Relaxed structures from a DFT study of the etch step (*N)2(*NH)Si(OCH3) + HF(g) + H2O(g) → (*N)2SiF(OCH3)···*NH2 + H2O(g) (HF adding across the Si-N back bond (to *NH), with H2O as the proton's relay) on β-Si3N4(0001) with 6.0 NH2 and 6.0 NH per nm²

They can include metastable forms, forms that only their symmetry keeps from distorting, and reference structures, such as a clean host or a free molecule. Many lattices were held, and may come from another functional. Learned potentials proposed many of the starting structures, and made any amorphous part.

A slab (1 C, 1 F, 49 H, 68 N, 2 O and 45 Si atoms), relaxed in r2SCAN+rVV10 with the first 60 atoms held:
166
Lattice="13.1581 0 0 -6.5791 11.3953 0 0 0 25" pbc="T T F"
H 10.907 0.976 6
H 6.859 1.361 6
H 1.971 1.461 6
H 4.328 4.775 6
H 0.28 5.159 6
H 8.55 5.26 6
H -2.251 8.573 6
H 6.859 8.958 6
H 1.971 9.058 6
H 4.546 1.866 6.36
H -0.657 2.727 6.36
H 9.269 3.005 6.359
H -2.033 5.664 6.36
H 5.922 6.525 6.36
H 2.689 6.803 6.359
H 4.546 9.463 6.36
H -0.657 10.323 6.36
H -3.89 10.602 6.359
N 8.772 0 7.197
Si 10.487 0.212 7.197
Si 7.731 1.379 7.197
Si 1.52 2.207 7.197
N -0.203 2.392 7.197
N 4.609 2.426 7.197
N 8.752 2.779 7.197
N 2.193 3.798 7.197
Si 3.908 4.011 7.197
Si 1.152 5.177 7.197
Si 8.099 6.006 7.197
N -1.97 6.225 7.197
N 6.376 6.191 7.197
N 2.173 6.577 7.197
N -4.386 7.597 7.197
Si -2.672 7.809 7.197
Si 7.731 8.975 7.197
Si 1.52 9.804 7.197
N -0.203 9.989 7.197
N 4.609 10.023 7.197
N -4.406 10.375 7.197
N 4.386 0 8.649
N 10.985 1.02 8.649
N 1.97 1.372 8.649
N 6.783 1.406 8.649
Si 5.059 1.591 8.649
Si -1.152 2.42 8.649
Si 9.251 3.586 8.649
N -2.193 3.799 8.649
N 4.406 4.818 8.649
N 0.203 5.205 8.649
N 8.549 5.171 8.649
Si -1.52 5.389 8.649
Si 5.427 6.218 8.649
Si 2.672 7.384 8.649
N 4.386 7.597 8.649
N -2.173 8.617 8.649
N 1.97 8.969 8.649
N 6.782 9.003 8.649
Si 5.059 9.188 8.649
Si -1.152 10.017 8.649
Si -3.908 11.183 8.649
N 8.769 -0.001 10.126
Si 10.489 0.204 10.108
Si 7.735 1.387 10.102
Si 1.518 2.212 10.093
N -0.213 2.39 10.103
N 4.624 2.417 10.094
N 8.759 2.789 10.095
N 2.197 3.803 10.11
Si 3.915 3.999 10.098
Si 1.16 5.185 10.095
Si 8.085 6.006 10.1
N -1.967 6.212 10.092
N 6.36 6.187 10.096
N 2.176 6.59 10.094
N 8.769 7.596 10.129
Si -2.669 7.799 10.1
Si 7.735 8.987 10.102
Si 1.505 9.804 10.1
N -0.22 9.99 10.094
N 4.617 10.012 10.099
N -4.403 10.389 10.095
N 2.02 1.404 11.528
N 0.207 5.19 11.542
Si -1.507 5.379 11.545
N -2.182 8.611 11.547
N 10.969 1.007 11.573
N 6.792 1.422 11.556
Si 5.07 1.589 11.557
Si -1.147 2.395 11.574
Si 9.256 3.595 11.55
N -2.187 3.791 11.65
N 4.408 4.8 11.553
N 8.544 5.174 11.554
Si 5.412 6.203 11.555
Si 2.655 7.393 11.559
N 1.947 8.968 11.552
N 6.786 9.001 11.554
Si 5.067 9.178 11.559
Si -1.167 10.007 11.554
Si -3.912 11.203 11.553
N 4.388 0 11.653
N 4.377 7.59 11.653
N 4.564 2.461 12.943
N 8.746 2.726 12.935
N 6.421 6.206 12.938
N -1.997 6.283 12.909
N 2.137 6.524 12.939
N -0.169 9.998 12.941
N -4.444 10.334 12.923
Si 10.463 0.203 13.027
Si 7.719 1.357 13.017
Si 1.55 2.204 12.991
N -0.137 2.326 12.951
Si 3.882 4.029 13.012
Si 1.123 5.145 13.006
Si 8.117 6.017 13
Si -2.682 7.846 13.016
Si 7.717 8.958 13.016
Si 1.525 9.799 13.013
N 4.55 10.027 12.955
N 2.179 3.798 13.121
N 2.176 11.387 13.14
N -4.383 7.596 13.178
H 2.893 6.469 13.625
H 6.097 6.903 13.613
H 4.075 9.385 13.594
H -0.511 10.671 13.628
H 4.209 1.83 13.659
H -0.656 1.919 13.741
H 9.398 2.851 13.701
H -2.25 5.68 13.68
H -3.792 10.434 13.697
O 2.126 1.424 14.321
N 6.738 1.298 14.435
N 4.286 4.935 14.424
N 0.132 5.133 14.447
N -2.242 8.711 14.44
N 6.71 8.84 14.416
N 2.107 8.988 14.423
N 11.079 0.939 14.463
N 8.593 5.162 14.466
H 5.981 9.534 14.511
H 6.083 2.05 14.596
H 8.06 4.304 14.585
H 5.257 5.173 14.573
H 1.81 8.037 14.586
H -1.264 8.921 14.585
H -1.417 4.164 14.72
H -0.259 6.039 14.684
H 0.65 0.085 14.905
H 10.747 1.813 14.858
H 10.156 4.399 14.932
H 11.337 0.301 15.202
O 10.921 3.805 15.161
C 1.331 0.827 15.331
H 7.23 1.043 15.282
H 3.846 4.607 15.274
H 0.635 4.772 15.253
H 8.423 5.757 15.274
H -2.686 8.392 15.291
H 7.206 8.702 15.287
H 2.086 9.54 15.271
H 0.75 1.581 15.878
H 2.002 0.326 16.036
H -1.741 3.793 16.625
F -1.315 3.77 17.492

A slab (1 C, 1 F, 49 H, 68 N, 2 O and 45 Si atoms), relaxed in r2SCAN+rVV10 with the first 60 atoms held:
166
Lattice="13.1581 0 0 -6.5791 11.3953 0 0 0 25" pbc="T T F"
H 10.907 0.976 6
H 6.859 1.361 6
H 1.971 1.461 6
H 4.328 4.775 6
H 0.28 5.159 6
H 8.55 5.26 6
H -2.251 8.573 6
H 6.859 8.958 6
H 1.971 9.058 6
H 4.546 1.866 6.36
H -0.657 2.727 6.36
H 9.269 3.005 6.359
H -2.033 5.664 6.36
H 5.922 6.525 6.36
H 2.689 6.803 6.359
H 4.546 9.463 6.36
H -0.657 10.323 6.36
H -3.89 10.602 6.359
N 8.772 0 7.197
Si 10.487 0.212 7.197
Si 7.731 1.379 7.197
Si 1.52 2.207 7.197
N -0.203 2.392 7.197
N 4.609 2.426 7.197
N 8.752 2.779 7.197
N 2.193 3.798 7.197
Si 3.908 4.011 7.197
Si 1.152 5.177 7.197
Si 8.099 6.006 7.197
N -1.97 6.225 7.197
N 6.376 6.191 7.197
N 2.173 6.577 7.197
N -4.386 7.597 7.197
Si -2.672 7.809 7.197
Si 7.731 8.975 7.197
Si 1.52 9.804 7.197
N -0.203 9.989 7.197
N 4.609 10.023 7.197
N -4.406 10.375 7.197
N 4.386 0 8.649
N 10.985 1.02 8.649
N 1.97 1.372 8.649
N 6.783 1.406 8.649
Si 5.059 1.591 8.649
Si -1.152 2.42 8.649
Si 9.251 3.586 8.649
N -2.193 3.799 8.649
N 4.406 4.818 8.649
N 0.203 5.205 8.649
N 8.549 5.171 8.649
Si -1.52 5.389 8.649
Si 5.427 6.218 8.649
Si 2.672 7.384 8.649
N 4.386 7.597 8.649
N -2.173 8.617 8.649
N 1.97 8.969 8.649
N 6.782 9.003 8.649
Si 5.059 9.188 8.649
Si -1.152 10.017 8.649
Si -3.908 11.183 8.649
N 8.774 0.005 10.13
Si 10.493 0.197 10.1
Si 7.736 1.393 10.106
Si 1.517 2.213 10.096
N -0.216 2.398 10.108
N 4.615 2.411 10.095
N 8.769 2.791 10.104
N 2.193 3.798 10.11
Si 3.912 3.997 10.097
Si 1.158 5.187 10.103
Si 8.085 6.004 10.103
N -1.963 6.212 10.093
N 6.361 6.18 10.092
N 2.173 6.59 10.088
N 8.77 7.595 10.128
Si -2.668 7.799 10.102
Si 7.737 8.984 10.1
Si 1.502 9.808 10.101
N -0.222 9.996 10.096
N 4.617 10.011 10.092
N -4.405 10.391 10.094
Si -1.186 2.414 11.535
N 4.399 4.796 11.549
Si 5.407 6.195 11.548
Si 2.663 7.404 11.542
N 1.949 8.977 11.548
N 6.787 9.003 11.546
Si 5.072 9.162 11.542
N 11.009 0.989 11.57
N 1.943 1.381 11.552
N 6.795 1.423 11.562
Si 5.072 1.59 11.56
Si 9.246 3.603 11.57
N 0.217 5.196 11.556
N 8.536 5.175 11.561
Si -1.495 5.4 11.557
N 4.382 7.585 11.619
N -2.181 8.607 11.551
Si -1.174 10.009 11.557
Si -3.923 11.193 11.562
N 4.376 0.005 11.652
N -2.184 3.803 11.662
N 4.54 2.464 12.932
N 8.768 2.717 12.946
N 6.405 6.201 12.929
N -2.029 6.27 12.918
N 2.168 6.548 12.918
N -0.169 10.009 12.937
N 4.537 9.994 12.931
N -4.449 10.322 12.925
Si 10.466 0.168 13.014
Si 7.727 1.363 13.029
Si 1.607 2.206 13.026
N -0.184 2.366 13.047
Si 3.868 4.038 13.015
Si 8.099 6.015 13.014
Si -2.696 7.84 13.021
Si 7.705 8.95 13.016
Si 1.521 9.794 13.018
N 2.156 3.809 13.112
Si 1.135 5.206 13.051
N 8.761 7.597 13.172
N 2.185 11.386 13.158
H 2.889 6.543 13.639
H 6.062 6.868 13.622
H 4.066 9.352 13.574
H -0.516 10.663 13.639
H -0.706 1.607 13.663
H 4.237 1.838 13.675
H -0.407 3.174 13.656
H -2.316 5.645 13.665
H -3.792 10.413 13.696
H 9.352 2.885 13.767
O 2.175 1.379 14.298
N 11.212 0.906 14.381
N 6.737 1.308 14.439
N 4.266 4.927 14.428
N -2.256 8.718 14.436
N 6.696 8.835 14.411
N 2.091 8.98 14.428
N 0.249 5.247 14.479
N 8.581 5.201 14.471
H 5.969 9.527 14.524
H 6.099 2.078 14.588
H 5.233 5.125 14.636
H -0.44 5.971 14.607
H 1.757 8.044 14.615
H -1.274 8.896 14.599
H 8.103 4.326 14.659
H 10.791 1.726 14.837
H 11.543 0.271 15.095
H 0.12 4.445 15.128
H -5.58 11.276 15.109
H 7.247 1.101 15.29
H 10.057 4.125 15.305
H 3.732 4.692 15.255
H 8.482 5.807 15.278
H -2.721 8.421 15.284
H 7.182 8.658 15.281
H 2.085 9.545 15.268
C 1.52 0.791 15.424
O 10.322 3.254 15.634
F -0.386 3.074 15.791
H -1.819 3.272 15.787
H 0.822 1.505 15.871
H 2.299 0.515 16.14

A slab (1 C, 1 F, 49 H, 68 N, 2 O and 45 Si atoms), relaxed in r2SCAN+rVV10 with the first 60 atoms held:
166
Lattice="13.1581 0 0 -6.5791 11.3953 0 0 0 25" pbc="T T F"
H 10.907 0.976 6
H 6.859 1.361 6
H 1.971 1.461 6
H 4.328 4.775 6
H 0.28 5.159 6
H 8.55 5.26 6
H -2.251 8.573 6
H 6.859 8.958 6
H 1.971 9.058 6
H 4.546 1.866 6.36
H -0.657 2.727 6.36
H 9.269 3.005 6.359
H -2.033 5.664 6.36
H 5.922 6.525 6.36
H 2.689 6.803 6.359
H 4.546 9.463 6.36
H -0.657 10.323 6.36
H -3.89 10.602 6.359
N 8.772 0 7.197
Si 10.487 0.212 7.197
Si 7.731 1.379 7.197
Si 1.52 2.207 7.197
N -0.203 2.392 7.197
N 4.609 2.426 7.197
N 8.752 2.779 7.197
N 2.193 3.798 7.197
Si 3.908 4.011 7.197
Si 1.152 5.177 7.197
Si 8.099 6.006 7.197
N -1.97 6.225 7.197
N 6.376 6.191 7.197
N 2.173 6.577 7.197
N -4.386 7.597 7.197
Si -2.672 7.809 7.197
Si 7.731 8.975 7.197
Si 1.52 9.804 7.197
N -0.203 9.989 7.197
N 4.609 10.023 7.197
N -4.406 10.375 7.197
N 4.386 0 8.649
N 10.985 1.02 8.649
N 1.97 1.372 8.649
N 6.783 1.406 8.649
Si 5.059 1.591 8.649
Si -1.152 2.42 8.649
Si 9.251 3.586 8.649
N -2.193 3.799 8.649
N 4.406 4.818 8.649
N 0.203 5.205 8.649
N 8.549 5.171 8.649
Si -1.52 5.389 8.649
Si 5.427 6.218 8.649
Si 2.672 7.384 8.649
N 4.386 7.597 8.649
N -2.173 8.617 8.649
N 1.97 8.969 8.649
N 6.782 9.003 8.649
Si 5.059 9.188 8.649
Si -1.152 10.017 8.649
Si -3.908 11.183 8.649
N 8.774 0.005 10.13
Si 10.493 0.198 10.1
Si 7.736 1.393 10.107
Si 1.516 2.213 10.096
N -0.216 2.398 10.109
N 4.614 2.411 10.095
N 8.769 2.792 10.105
N 2.193 3.799 10.11
Si 3.912 3.997 10.097
Si 1.158 5.187 10.105
Si 8.085 6.004 10.103
N -1.962 6.211 10.095
N 6.362 6.179 10.091
N 2.172 6.59 10.086
N 8.771 7.594 10.127
Si -2.668 7.798 10.102
Si 7.737 8.984 10.1
Si 1.502 9.809 10.1
N -0.223 9.996 10.096
N 4.618 10.012 10.091
N -4.405 10.392 10.095
Si -1.185 2.413 11.538
N 4.399 4.796 11.548
Si 5.407 6.195 11.546
Si 2.666 7.406 11.537
N 1.948 8.977 11.547
N 6.788 9.004 11.546
Si 5.073 9.162 11.539
N 11.009 0.988 11.57
N 1.945 1.383 11.551
N 6.793 1.422 11.562
Si 5.071 1.59 11.561
Si 9.247 3.603 11.571
N 0.218 5.197 11.56
N 8.537 5.175 11.561
Si -1.494 5.399 11.559
N 4.383 7.585 11.613
N -2.182 8.607 11.552
Si -1.174 10.009 11.557
Si -3.923 11.194 11.562
N 4.375 0.005 11.653
N -2.183 3.803 11.665
N 4.538 2.465 12.931
N 8.766 2.716 12.946
N 6.406 6.205 12.925
N -2.028 6.27 12.92
N 2.178 6.55 12.913
N -0.17 10.008 12.937
N 4.534 9.99 12.929
N -4.453 10.326 12.926
Si 10.463 0.165 13.011
Si 7.726 1.363 13.028
Si 1.609 2.208 13.025
N -0.182 2.353 13.049
Si 3.868 4.04 13.015
Si 8.099 6.018 13.012
Si -2.695 7.84 13.023
Si 7.705 8.952 13.017
Si 1.52 9.792 13.018
N 2.155 3.812 13.116
Si 1.139 5.214 13.055
N 8.762 7.599 13.172
N 2.183 11.385 13.156
H 2.898 6.548 13.634
H 6.061 6.87 13.619
H 4.062 9.348 13.57
H -0.516 10.664 13.639
H -0.696 1.577 13.652
H 4.238 1.841 13.676
H -0.414 3.131 13.696
H -2.29 5.648 13.679
H -3.797 10.418 13.698
H 9.344 2.885 13.772
O 2.178 1.381 14.299
N 11.212 0.896 14.379
N 6.737 1.308 14.44
N 4.273 4.931 14.424
N -2.257 8.719 14.437
N 6.694 8.836 14.411
N 2.09 8.976 14.427
N 8.567 5.201 14.472
N 0.278 5.297 14.498
H 5.963 9.524 14.519
H 6.102 2.081 14.589
H 5.241 5.132 14.626
H -0.399 6.035 14.612
H 1.76 8.037 14.608
H -1.277 8.901 14.601
H 8.067 4.337 14.656
H 10.79 1.716 14.832
H 11.526 0.257 15.098
H 0.094 4.486 15.119
H -5.625 11.312 15.105
H 7.252 1.106 15.288
H 9.988 4.104 15.305
H 3.738 4.714 15.255
H 8.467 5.811 15.277
H -2.722 8.422 15.285
H 7.179 8.667 15.282
H 2.076 9.537 15.269
C 1.51 0.805 15.423
O 10.257 3.236 15.64
F -0.441 3.09 15.721
H -1.886 3.266 15.77
H 0.838 1.536 15.881
H 2.284 0.494 16.132

A slab (1 C, 1 F, 49 H, 68 N, 2 O and 45 Si atoms), relaxed in r2SCAN+rVV10 with the first 60 atoms held:
166
Lattice="13.1581 0 0 -6.5791 11.3953 0 0 0 25" pbc="T T F"
H 10.907 0.976 6
H 6.859 1.361 6
H 1.971 1.461 6
H 4.328 4.775 6
H 0.28 5.159 6
H 8.55 5.26 6
H -2.251 8.573 6
H 6.859 8.958 6
H 1.971 9.058 6
H 4.546 1.866 6.36
H -0.657 2.727 6.36
H 9.269 3.005 6.359
H -2.033 5.664 6.36
H 5.922 6.525 6.36
H 2.689 6.803 6.359
H 4.546 9.463 6.36
H -0.657 10.323 6.36
H -3.89 10.602 6.359
N 8.772 0 7.197
Si 10.487 0.212 7.197
Si 7.731 1.379 7.197
Si 1.52 2.207 7.197
N -0.203 2.392 7.197
N 4.609 2.426 7.197
N 8.752 2.779 7.197
N 2.193 3.798 7.197
Si 3.908 4.011 7.197
Si 1.152 5.177 7.197
Si 8.099 6.006 7.197
N -1.97 6.225 7.197
N 6.376 6.191 7.197
N 2.173 6.577 7.197
N -4.386 7.597 7.197
Si -2.672 7.809 7.197
Si 7.731 8.975 7.197
Si 1.52 9.804 7.197
N -0.203 9.989 7.197
N 4.609 10.023 7.197
N -4.406 10.375 7.197
N 4.386 0 8.649
N 10.985 1.02 8.649
N 1.97 1.372 8.649
N 6.783 1.406 8.649
Si 5.059 1.591 8.649
Si -1.152 2.42 8.649
Si 9.251 3.586 8.649
N -2.193 3.799 8.649
N 4.406 4.818 8.649
N 0.203 5.205 8.649
N 8.549 5.171 8.649
Si -1.52 5.389 8.649
Si 5.427 6.218 8.649
Si 2.672 7.384 8.649
N 4.386 7.597 8.649
N -2.173 8.617 8.649
N 1.97 8.969 8.649
N 6.782 9.003 8.649
Si 5.059 9.188 8.649
Si -1.152 10.017 8.649
Si -3.908 11.183 8.649
Si 10.489 0.188 10.092
Si 7.74 1.378 10.096
N -0.214 2.394 10.089
N 4.623 2.418 10.089
N 8.768 2.78 10.093
N 2.195 3.788 10.123
Si 3.91 3.998 10.096
Si 1.166 5.173 10.093
Si 8.087 6.013 10.099
N -1.958 6.214 10.092
N 6.364 6.188 10.09
N 2.171 6.587 10.089
N -4.384 7.602 10.129
Si -2.665 7.803 10.103
Si 7.743 9 10.103
Si 1.495 9.799 10.101
N -0.226 9.993 10.098
N 4.619 10.007 10.094
N -4.409 10.412 10.108
N 2.195 11.386 10.123
Si 1.522 2.189 10.155
N 6.805 1.399 11.546
Si -1.197 2.404 11.487
Si 9.242 3.599 11.546
N 4.392 4.822 11.534
N 8.535 5.168 11.548
Si -1.497 5.391 11.547
Si 5.415 6.202 11.545
Si 2.664 7.394 11.547
N 6.784 8.981 11.545
Si 5.074 9.164 11.546
N 10.991 0.987 11.559
Si 5.085 1.6 11.551
N -2.193 3.799 11.638
N 0.219 5.176 11.551
N 4.38 7.588 11.635
N -2.17 8.601 11.556
N 1.94 8.963 11.552
Si -1.186 10.022 11.558
Si -3.944 11.232 11.597
N 4.372 0.021 11.656
N 1.908 1.402 11.653
N 4.671 2.518 12.926
N 8.763 2.705 12.921
N 6.415 6.186 12.931
N -2.012 6.254 12.923
N 2.172 6.529 12.933
N -0.176 10.012 12.94
N 4.546 10.009 12.935
N -4.43 10.254 12.907
Si 10.455 0.176 13.006
Si 7.719 1.351 13.014
N -0.224 2.387 12.965
Si 3.909 4.039 13
Si 1.172 5.154 13.001
Si 8.107 5.982 13.016
Si -2.69 7.826 13.016
Si 7.711 8.912 13.009
Si 1.514 9.79 13.013
N 2.206 3.792 13.164
N 8.771 7.559 13.184
N 2.179 11.379 13.15
Si 1.594 2.182 13.317
H -0.448 3.247 13.492
H -0.715 1.673 13.586
H 4.226 1.872 13.582
H -2.398 5.618 13.619
H 2.939 6.469 13.607
H 6.078 6.857 13.624
H 4.083 9.367 13.582
H -0.513 10.683 13.631
H 9.313 2.942 13.738
H -3.774 10.332 13.676
O 2.689 1.152 14.064
N 11.17 0.887 14.411
N 6.754 1.299 14.441
N 4.298 4.959 14.416
N 0.129 5.105 14.387
N 8.649 5.138 14.437
N -2.239 8.691 14.44
N 6.701 8.812 14.41
N 2.093 8.975 14.421
H -0.411 5.947 14.545
H 6.004 9.534 14.525
H 6.084 2.042 14.587
H 5.272 5.146 14.607
H 1.802 8.019 14.571
H -1.258 8.899 14.571
H 8.161 4.285 14.679
H 10.847 1.708 14.918
F 0.926 2.409 14.968
H 11.545 0.221 15.072
H 3.81 4.647 15.246
H 0.61 4.796 15.224
H 7.252 1.058 15.289
H 8.695 5.741 15.25
H -2.667 8.36 15.294
H 7.198 8.635 15.274
H 2.058 9.519 15.273
C 2.745 0.701 15.402
H 3.621 0.047 15.485
H -1.556 4.069 15.479
H 1.85 0.128 15.666
H -0.706 2.883 15.826
O -1.588 3.259 16.005
H 2.841 1.53 16.109

A slab (1 C, 1 F, 49 H, 68 N, 2 O and 45 Si atoms), relaxed in r2SCAN+rVV10 with the first 60 atoms held:
166
Lattice="13.1581 0 0 -6.5791 11.3953 0 0 0 25" pbc="T T F"
H 10.907 0.976 6
H 6.859 1.361 6
H 1.971 1.461 6
H 4.328 4.775 6
H 0.28 5.159 6
H 8.55 5.26 6
H -2.251 8.573 6
H 6.859 8.958 6
H 1.971 9.058 6
H 4.546 1.866 6.36
H -0.657 2.727 6.36
H 9.269 3.005 6.359
H -2.033 5.664 6.36
H 5.922 6.525 6.36
H 2.689 6.803 6.359
H 4.546 9.463 6.36
H -0.657 10.323 6.36
H -3.89 10.602 6.359
N 8.772 0 7.197
Si 10.487 0.212 7.197
Si 7.731 1.379 7.197
Si 1.52 2.207 7.197
N -0.203 2.392 7.197
N 4.609 2.426 7.197
N 8.752 2.779 7.197
N 2.193 3.798 7.197
Si 3.908 4.011 7.197
Si 1.152 5.177 7.197
Si 8.099 6.006 7.197
N -1.97 6.225 7.197
N 6.376 6.191 7.197
N 2.173 6.577 7.197
N -4.386 7.597 7.197
Si -2.672 7.809 7.197
Si 7.731 8.975 7.197
Si 1.52 9.804 7.197
N -0.203 9.989 7.197
N 4.609 10.023 7.197
N -4.406 10.375 7.197
N 4.386 0 8.649
N 10.985 1.02 8.649
N 1.97 1.372 8.649
N 6.783 1.406 8.649
Si 5.059 1.591 8.649
Si -1.152 2.42 8.649
Si 9.251 3.586 8.649
N -2.193 3.799 8.649
N 4.406 4.818 8.649
N 0.203 5.205 8.649
N 8.549 5.171 8.649
Si -1.52 5.389 8.649
Si 5.427 6.218 8.649
Si 2.672 7.384 8.649
N 4.386 7.597 8.649
N -2.173 8.617 8.649
N 1.97 8.969 8.649
N 6.782 9.003 8.649
Si 5.059 9.188 8.649
Si -1.152 10.017 8.649
Si -3.908 11.183 8.649
N 8.772 0.001 10.133
Si 10.492 0.2 10.1
Si 7.737 1.391 10.103
Si 1.511 2.213 10.093
N -0.218 2.389 10.1
N 4.618 2.414 10.095
N 8.766 2.79 10.097
N 2.193 3.803 10.116
Si 3.914 3.999 10.1
Si 1.159 5.19 10.098
Si 8.086 6.005 10.102
N -1.965 6.208 10.094
N 6.361 6.187 10.093
N 2.177 6.594 10.095
N -4.386 7.596 10.127
Si -2.666 7.797 10.102
Si 7.738 8.985 10.1
Si 1.504 9.805 10.102
N -0.22 9.991 10.095
N 4.617 10.011 10.094
N -4.403 10.389 10.094
N 1.974 1.388 11.538
N 0.211 5.215 11.549
N 6.79 9.002 11.549
N 10.989 1.002 11.56
N 6.791 1.417 11.556
Si 5.069 1.586 11.556
Si -1.15 2.398 11.568
Si 9.252 3.602 11.558
N 4.408 4.801 11.552
N 8.54 5.174 11.553
Si -1.507 5.389 11.559
Si 5.417 6.203 11.554
Si 2.666 7.402 11.556
N 4.384 7.593 11.646
N -2.17 8.602 11.552
N 1.951 8.975 11.557
Si 5.075 9.178 11.552
Si -1.168 10.006 11.556
Si -3.92 11.196 11.558
N 4.38 -0.001 11.651
N -2.181 3.791 11.675
N 4.555 2.457 12.935
N 8.745 2.722 12.932
N 6.421 6.199 12.934
N -2.011 6.263 12.935
N 2.165 6.535 12.942
N -0.162 10.014 12.938
N 4.556 10.042 12.935
N -4.445 10.327 12.926
Si 10.463 0.215 13.006
Si 7.714 1.362 13.021
Si 1.568 2.214 12.996
N -0.137 2.362 12.964
Si 3.894 4.033 13.017
Si 1.144 5.168 13.003
Si 8.116 6.003 13.02
Si -2.686 7.835 13.02
Si 7.715 8.949 13.016
Si 1.53 9.802 13.021
N 2.187 3.811 13.133
N 8.764 0 13.184
N 8.771 7.593 13.172
H -0.469 3.036 13.649
H -2.438 5.636 13.619
H 2.928 6.47 13.619
H 6.086 6.875 13.623
H 4.121 9.406 13.607
H -0.512 10.678 13.629
H 4.217 1.831 13.662
H 9.45 2.754 13.662
H -3.778 10.407 13.69
O 2.158 1.428 14.314
N 6.723 1.301 14.433
N 4.308 4.927 14.43
N 0.14 5.127 14.429
N 8.682 5.187 14.421
N -2.247 8.723 14.432
N 6.705 8.835 14.412
N 2.101 8.981 14.428
N 10.959 1.055 14.465
H 11.972 1.057 14.56
H 6.091 2.074 14.596
H 8.379 4.248 14.627
H 5.284 5.137 14.59
H -0.388 5.982 14.576
H 1.814 8.021 14.559
H -1.267 8.919 14.583
H 6.008 9.551 14.556
H 0.676 0.083 14.876
H -1.379 4.134 15.07
H 11.054 2.747 15.219
H 10.562 0.582 15.274
C 1.393 0.783 15.317
H 7.212 1.046 15.281
H 3.852 4.606 15.275
H 0.658 4.884 15.271
H 8.787 5.738 15.261
H -2.699 8.418 15.283
H 7.19 8.611 15.271
H 2.027 9.509 15.288
O -1.883 3.577 15.707
H 2.077 0.206 15.946
H 0.881 1.519 15.948
H -0.701 3.418 16.651
F 0.149 3.426 17.132

A slab (1 C, 1 F, 49 H, 68 N, 2 O and 45 Si atoms), relaxed in r2SCAN+rVV10 with the first 60 atoms held:
166
Lattice="13.1581 0 0 -6.5791 11.3953 0 0 0 25" pbc="T T F"
H 10.907 0.976 6
H 6.859 1.361 6
H 1.971 1.461 6
H 4.328 4.775 6
H 0.28 5.159 6
H 8.55 5.26 6
H -2.251 8.573 6
H 6.859 8.958 6
H 1.971 9.058 6
H 4.546 1.866 6.36
H -0.657 2.727 6.36
H 9.269 3.005 6.359
H -2.033 5.664 6.36
H 5.922 6.525 6.36
H 2.689 6.803 6.359
H 4.546 9.463 6.36
H -0.657 10.323 6.36
H -3.89 10.602 6.359
N 8.772 0 7.197
Si 10.487 0.212 7.197
Si 7.731 1.379 7.197
Si 1.52 2.207 7.197
N -0.203 2.392 7.197
N 4.609 2.426 7.197
N 8.752 2.779 7.197
N 2.193 3.798 7.197
Si 3.908 4.011 7.197
Si 1.152 5.177 7.197
Si 8.099 6.006 7.197
N -1.97 6.225 7.197
N 6.376 6.191 7.197
N 2.173 6.577 7.197
N -4.386 7.597 7.197
Si -2.672 7.809 7.197
Si 7.731 8.975 7.197
Si 1.52 9.804 7.197
N -0.203 9.989 7.197
N 4.609 10.023 7.197
N -4.406 10.375 7.197
N 4.386 0 8.649
N 10.985 1.02 8.649
N 1.97 1.372 8.649
N 6.783 1.406 8.649
Si 5.059 1.591 8.649
Si -1.152 2.42 8.649
Si 9.251 3.586 8.649
N -2.193 3.799 8.649
N 4.406 4.818 8.649
N 0.203 5.205 8.649
N 8.549 5.171 8.649
Si -1.52 5.389 8.649
Si 5.427 6.218 8.649
Si 2.672 7.384 8.649
N 4.386 7.597 8.649
N -2.173 8.617 8.649
N 1.97 8.969 8.649
N 6.782 9.003 8.649
Si 5.059 9.188 8.649
Si -1.152 10.017 8.649
Si -3.908 11.183 8.649
N 8.771 0.001 10.124
Si 10.489 0.199 10.1
Si 7.737 1.39 10.101
Si 1.516 2.215 10.092
N -0.215 2.389 10.102
N 4.617 2.414 10.094
N 8.762 2.791 10.095
N 2.194 3.803 10.106
Si 3.914 4 10.099
Si 1.161 5.188 10.093
Si 8.084 6.008 10.101
N -1.965 6.209 10.093
N 6.358 6.189 10.096
N 2.178 6.595 10.104
N -4.387 7.597 10.128
Si -2.667 7.797 10.101
Si 7.737 8.986 10.102
Si 1.505 9.806 10.103
N -0.22 9.989 10.095
N 4.617 10.01 10.096
N -4.404 10.392 10.096
N 1.986 1.398 11.539
N 0.211 5.2 11.538
N 10.977 1.006 11.555
N 6.791 1.418 11.551
Si 5.07 1.582 11.552
Si -1.158 2.397 11.561
Si 9.249 3.602 11.554
N 4.401 4.804 11.551
N 8.544 5.177 11.55
Si -1.507 5.385 11.554
Si 5.414 6.202 11.559
Si 2.66 7.409 11.566
N -2.172 8.601 11.552
N 1.958 8.986 11.561
N 6.791 9.004 11.551
Si 5.075 9.181 11.557
Si -1.167 10.003 11.556
Si -3.919 11.2 11.559
N -2.186 3.79 11.667
N 4.38 7.595 11.664
N -2.198 11.392 11.651
N -0.135 2.343 12.947
N 4.568 2.454 12.932
N 8.738 2.732 12.936
N 6.429 6.201 12.931
N -2.015 6.258 12.931
N -0.164 10.002 12.938
N 4.573 10.057 12.942
N -4.448 10.337 12.933
Si 10.463 0.223 13.01
Si 7.711 1.367 13.017
Si 1.565 2.223 12.994
Si 3.901 4.022 13.022
Si 1.139 5.161 12.996
Si 8.123 6.008 13.013
N 2.116 6.556 12.954
Si -2.681 7.833 13.02
Si 7.715 8.953 13.02
Si 1.529 9.809 13.029
N 2.192 3.815 13.101
N 8.762 0.01 13.163
N -4.383 7.598 13.176
H 9.47 2.739 13.643
H -2.431 5.636 13.625
H 6.085 6.851 13.639
H 4.139 9.422 13.614
H -0.522 10.653 13.637
H 4.266 1.836 13.679
H -3.767 10.4 13.687
H -0.662 2.54 13.789
H 2.7 6.729 13.766
O 2.12 1.47 14.349
N 6.728 1.296 14.433
N 8.688 5.179 14.426
N -2.241 8.718 14.435
N 6.711 8.834 14.418
N 10.911 1.094 14.454
N 4.435 4.68 14.52
N 0.229 5.188 14.488
N 2.11 9.053 14.455
H 6.103 2.062 14.643
H 8.331 4.246 14.583
H -0.478 4.462 14.55
H 5.446 4.775 14.55
H -0.272 6.065 14.599
H -1.26 8.906 14.594
H 5.998 9.531 14.573
H 0.636 0.095 14.828
H 11.849 0.937 14.799
H 1.86 8.137 14.794
H 4.049 5.552 14.869
H 10.258 0.938 15.212
H 2.315 9.665 15.23
C 1.324 0.8 15.305
H 7.188 0.956 15.266
H 8.627 5.733 15.272
H -2.7 8.411 15.282
H 7.184 8.584 15.276
H 1.364 4.689 15.727
H 0.769 1.522 15.921
H 2.789 4.066 15.889
H 1.985 0.231 15.965
F 2.932 6.789 16.092
H 2.594 5.869 16.334
O 2.099 4.534 16.393
